Relaxed surfaces of TaC6Zr6Bi2In3 (P3m1)

Miller indices refer to the conventional cell with roughly a = 3.3 Å, c = 33.2 Å. A slab's termination, or an adsorbate's site, needn't be the most stable one. Unless it was free, the lattice is the bulk crystal's, which may come from another functional.

A (0001) slab (2 Bi, 6 C, 3 In, 1 Ta and 6 Zr atoms), relaxed in r2SCAN+rVV10 with the first 13 atoms held:
18
Lattice="3.3159 0 0 -1.6579 2.8716 0 0 0 44.2549" pbc="T T F"
In 1.658 0.957 12.94
In 1.658 0.957 15.873
Zr 0 0 18.352
C 0 1.914 19.522
Zr 1.658 0.957 20.985
C 0 0 22.306
Zr 0 1.914 23.633
C 1.658 0.957 25.058
Ta 0 0 26.262
C 0 1.914 27.493
Zr 1.658 0.957 28.908
C 0 0 30.237
Zr 0 1.914 31.572
Bi 0 0 7.526
In 0 1.914 10.294
C 1.658 0.957 33.019
Zr 0 0 34.207
Bi 0 1.914 36.745

A (01-13) slab (8 Bi, 24 C, 12 In, 4 Ta and 24 Zr atoms), relaxed in r2SCAN+rVV10 with the first 28 atoms held:
72
Lattice="3.3159 0 0 -1.6579 34.1471 0 0 0 25.9877" pbc="T T F"
Bi 1.658 15.977 11.048
Zr 0 27.203 11.089
C 1.658 0.027 11.25
In 0 18.903 11.275
Zr 1.658 6.814 11.459
In 1.658 21.724 11.529
C 1.658 28.576 11.721
Ta 0 1.434 11.873
C 0 8.455 12.02
Zr 0 30.234 12.278
C 1.658 2.867 12.488
Zr 1.658 9.846 12.647
Bi 0 12.554 12.93
C 1.658 31.753 12.871
Zr 0 4.478 13.057
Zr 0 33.278 13.462
C 1.658 6.005 13.648
In 0 25.287 13.567
Bi 0 16.702 13.827
Zr 1.658 27.928 13.868
C 0 0.752 14.029
In 1.658 19.628 14.054
Zr 0 7.538 14.238
In 0 22.448 14.307
C 0 29.3 14.499
Ta 1.658 2.158 14.651
C 1.658 9.18 14.799
Zr 1.658 30.958 15.056
Zr 0 3.037 7.717
In 0 23.933 8.013
C 1.658 4.448 8.097
Zr 0 32.047 8.058
Bi 0 15.573 8.171
Zr 1.658 26.514 8.355
In 1.658 18.248 8.459
C 1.658 33.485 8.556
Zr 0 6.055 8.767
In 0 21.04 8.839
C 0 27.849 8.901
C 1.658 7.637 9.238
Ta 1.658 0.698 9.287
Zr 1.658 29.454 9.524
C 0 2.175 9.755
Zr 0 9.036 9.816
Bi 1.658 11.712 9.93
C 0 31.052 10.013
Zr 1.658 3.716 10.351
In 1.658 24.56 10.73
Zr 1.658 32.513 10.742
C 0 5.3 10.852
C 0 3.624 15.243
Zr 0 10.604 15.433
C 0 32.444 15.646
Zr 1.658 5.239 15.901
Bi 1.658 13.332 15.979
In 1.658 25.961 16.268
Zr 1.658 34.012 16.306
C 0 6.848 16.425
C 1.658 1.462 16.671
Zr 0 28.684 16.67
Zr 1.658 8.276 16.919
Bi 1.658 18.458 16.889
In 0 21.062 16.95
Ta 0 2.919 17.214
C 1.658 29.955 17.216
C 0 9.909 17.601
In 1.658 23.492 17.695
C 1.658 4.028 17.759
Zr 0 31.674 17.837
Zr 1.658 11.202 18.233
C 1.658 32.919 18.211
Bi 0 13.617 19.201

A (01-13) slab (8 Bi, 24 C, 12 In, 4 Ta and 24 Zr atoms), relaxed in r2SCAN+rVV10 with the first 26 atoms held:
72
Lattice="3.3159 0 0 -1.6579 34.1471 0 0 0 26.0097" pbc="T T F"
Zr 1.658 5.365 10.949
In 1.658 20.275 11.019
C 1.658 27.127 11.211
Ta 1.658 34.132 11.363
C 0 7.006 11.511
Zr 0 28.785 11.768
C 1.658 1.418 11.978
Zr 1.658 8.397 12.137
Bi 0 11.105 12.42
C 1.658 30.304 12.361
Zr 0 3.029 12.548
Zr 0 31.83 12.952
C 1.658 4.556 13.139
In 0 23.838 13.057
Bi 0 15.253 13.317
Zr 1.658 26.479 13.358
In 1.658 18.179 13.544
C 1.658 33.45 13.519
Zr 0 6.089 13.728
In 0 21 13.797
C 0 27.852 13.989
Ta 1.658 0.709 14.141
C 1.658 7.731 14.289
Zr 1.658 29.509 14.546
C 0 2.143 14.757
Zr 0 9.122 14.916
Bi 0 14.261 7.467
In 0 22.45 7.489
C 1.658 3.385 7.794
Zr 1.658 25.055 7.826
In 1.658 16.901 7.938
Zr 0 4.641 8.18
C 1.658 32.282 8.244
In 0 19.6 8.387
C 0 26.35 8.386
C 1.658 6.34 8.791
Ta 0 33.393 8.796
Zr 1.658 28.008 9.097
C 0 0.696 9.342
Zr 0 7.638 9.337
Bi 1.658 10.354 9.465
C 0 29.448 9.574
Zr 1.658 2.296 9.712
Zr 1.658 31.058 10.094
In 1.658 23.091 10.187
Bi 1.658 14.571 10.265
C 0 3.864 10.363
Zr 0 25.689 10.579
C 0 32.681 10.766
In 0 17.401 10.897
C 0 31.006 15.16
Zr 1.658 3.787 15.261
Bi 1.658 11.858 15.491
Zr 1.658 32.595 15.663
In 1.658 24.599 15.815
C 0 5.253 15.985
Zr 0 27.283 16.191
Bi 1.658 16.948 16.3
C 0 34.13 16.26
In 0 19.574 16.442
Zr 1.658 6.839 16.477
Ta 0 1.462 16.719
C 1.658 28.655 16.768
C 0 8.423 17.083
In 1.658 22.045 17.093
Zr 0 30.255 17.244
C 1.658 2.827 17.451
Zr 1.658 9.736 17.726
Zr 0 4.259 17.949
C 1.658 31.852 17.911
Zr 0 33.265 18.296
Bi 0 12.11 18.763

A (01-12) slab (8 Bi, 24 C, 12 In, 4 Ta and 24 Zr atoms), relaxed in r2SCAN+rVV10 with the first 25 atoms held:
72
Lattice="3.3159 0 0 0 33.538 0 0 0 26.3198" pbc="T T F"
Zr 0 8.796 11.069
Bi 1.658 11.47 11.575
C 0 4.884 11.749
C 0 27.538 11.697
C 1.658 33.156 11.692
Ta 0 0.968 12.429
Zr 1.658 29.144 12.39
Zr 1.658 6.364 12.463
Bi 1.658 15.53 12.813
C 0 30.609 13.107
C 1.658 2.346 13.161
C 0 7.953 13.158
In 0 18.427 13.281
In 1.658 24.107 13.265
In 1.658 21.217 13.768
Zr 0 26.714 13.784
Zr 1.658 32.08 13.823
Zr 0 3.903 13.862
Zr 1.658 9.287 13.898
Bi 0 11.962 14.405
C 0 0.11 14.522
C 1.658 28.03 14.527
C 1.658 5.376 14.578
Zr 0 29.635 15.219
Ta 1.658 1.46 15.259
In 0 17.854 7.431
C 0 7.077 7.733
In 1.658 23.192 7.699
Zr 1.658 8.253 8.139
Zr 0 25.757 8.162
In 1.658 20.35 8.327
Zr 1.658 31.295 8.332
Zr 0 2.886 8.412
Bi 0 10.963 8.629
C 1.658 27.034 8.825
C 1.658 4.198 8.921
C 0 32.683 8.949
Bi 0 15.512 9.379
Zr 0 5.885 9.55
Zr 0 28.584 9.583
Ta 1.658 0.441 9.806
C 1.658 30.141 10.196
C 1.658 7.456 10.324
C 0 1.86 10.378
In 0 23.664 10.392
In 1.658 18.007 10.509
Zr 1.658 26.201 10.952
Zr 0 31.53 11.045
Zr 1.658 3.408 11.086
In 0 20.838 11.151
Zr 0 6.881 15.265
Bi 0 15.057 15.691
C 1.658 31.063 15.927
C 0 2.88 15.969
C 1.658 8.469 16.01
In 1.658 19.031 15.993
In 0 24.537 16.111
In 0 21.63 16.401
Zr 1.658 27.216 16.636
Zr 1.658 4.415 16.749
Zr 0 9.862 16.69
Zr 0 32.572 16.719
C 1.658 0.599 17.21
C 0 28.447 17.286
C 0 6.02 17.424
Ta 0 2.004 17.877
Bi 1.658 16.748 17.853
Zr 1.658 7.343 17.978
Zr 1.658 30.106 18.047
C 1.658 3.072 18.499
C 0 31.323 18.519
Bi 1.658 10.12 19.318

A (01-12) slab (8 Bi, 24 C, 12 In, 4 Ta and 24 Zr atoms), relaxed in r2SCAN+rVV10 with the first 29 atoms held:
72
Lattice="3.3159 0 0 0 33.538 0 0 0 25.6755" pbc="T T F"
Bi 1.658 14.546 10.752
C 0 29.625 11.046
C 1.658 1.362 11.101
C 0 6.969 11.098
In 0 17.444 11.22
In 1.658 23.123 11.205
In 1.658 20.234 11.707
Zr 0 25.73 11.723
Zr 0 2.92 11.802
Zr 1.658 8.304 11.837
Zr 1.658 31.096 11.762
Bi 0 10.979 12.344
C 1.658 4.393 12.517
C 1.658 27.046 12.466
C 0 32.664 12.461
Ta 1.658 0.476 13.198
Zr 0 5.872 13.232
Zr 0 28.652 13.158
Bi 0 15.038 13.582
C 0 1.854 13.93
C 1.658 7.461 13.927
C 1.658 30.117 13.875
In 1.658 17.935 14.05
In 0 23.615 14.034
In 0 20.725 14.536
Zr 1.658 3.412 14.631
Zr 1.658 26.222 14.552
Zr 0 31.588 14.591
Zr 0 8.796 14.667
Zr 0 4.906 7.701
Zr 0 27.675 7.655
Bi 0 14.36 7.845
Ta 1.658 33.074 7.922
C 1.658 29.065 8.189
C 0 0.78 8.341
C 1.658 6.334 8.261
In 1.658 17 8.357
In 0 22.661 8.434
Zr 1.658 25.214 8.915
Zr 0 7.737 8.964
In 0 19.716 8.974
Zr 0 30.537 8.969
Zr 1.658 2.381 9.067
Bi 1.658 10.364 9.238
C 0 3.887 9.643
C 0 26.576 9.597
C 1.658 32.146 9.698
Zr 1.658 5.37 10.421
Zr 1.658 28.114 10.361
Ta 0 33.525 10.492
C 1.658 33.109 15.233
C 0 27.484 15.308
C 0 4.896 15.36
Bi 1.658 11.506 15.415
Ta 0 0.978 16.042
Zr 1.658 29.16 16.118
Zr 1.658 6.314 16.152
C 1.658 2.326 16.633
C 0 30.62 16.638
In 1.658 23.933 16.731
C 0 8.054 16.754
Bi 1.658 16.507 16.777
In 0 19.098 17.046
Zr 1.658 32.156 17.342
Zr 0 3.833 17.436
Zr 1.658 9.216 17.535
Zr 0 26.683 17.451
C 0 33.465 17.787
C 1.658 5.119 17.933
C 1.658 27.761 17.946
In 1.658 21.417 18.126
Bi 0 11.644 18.544
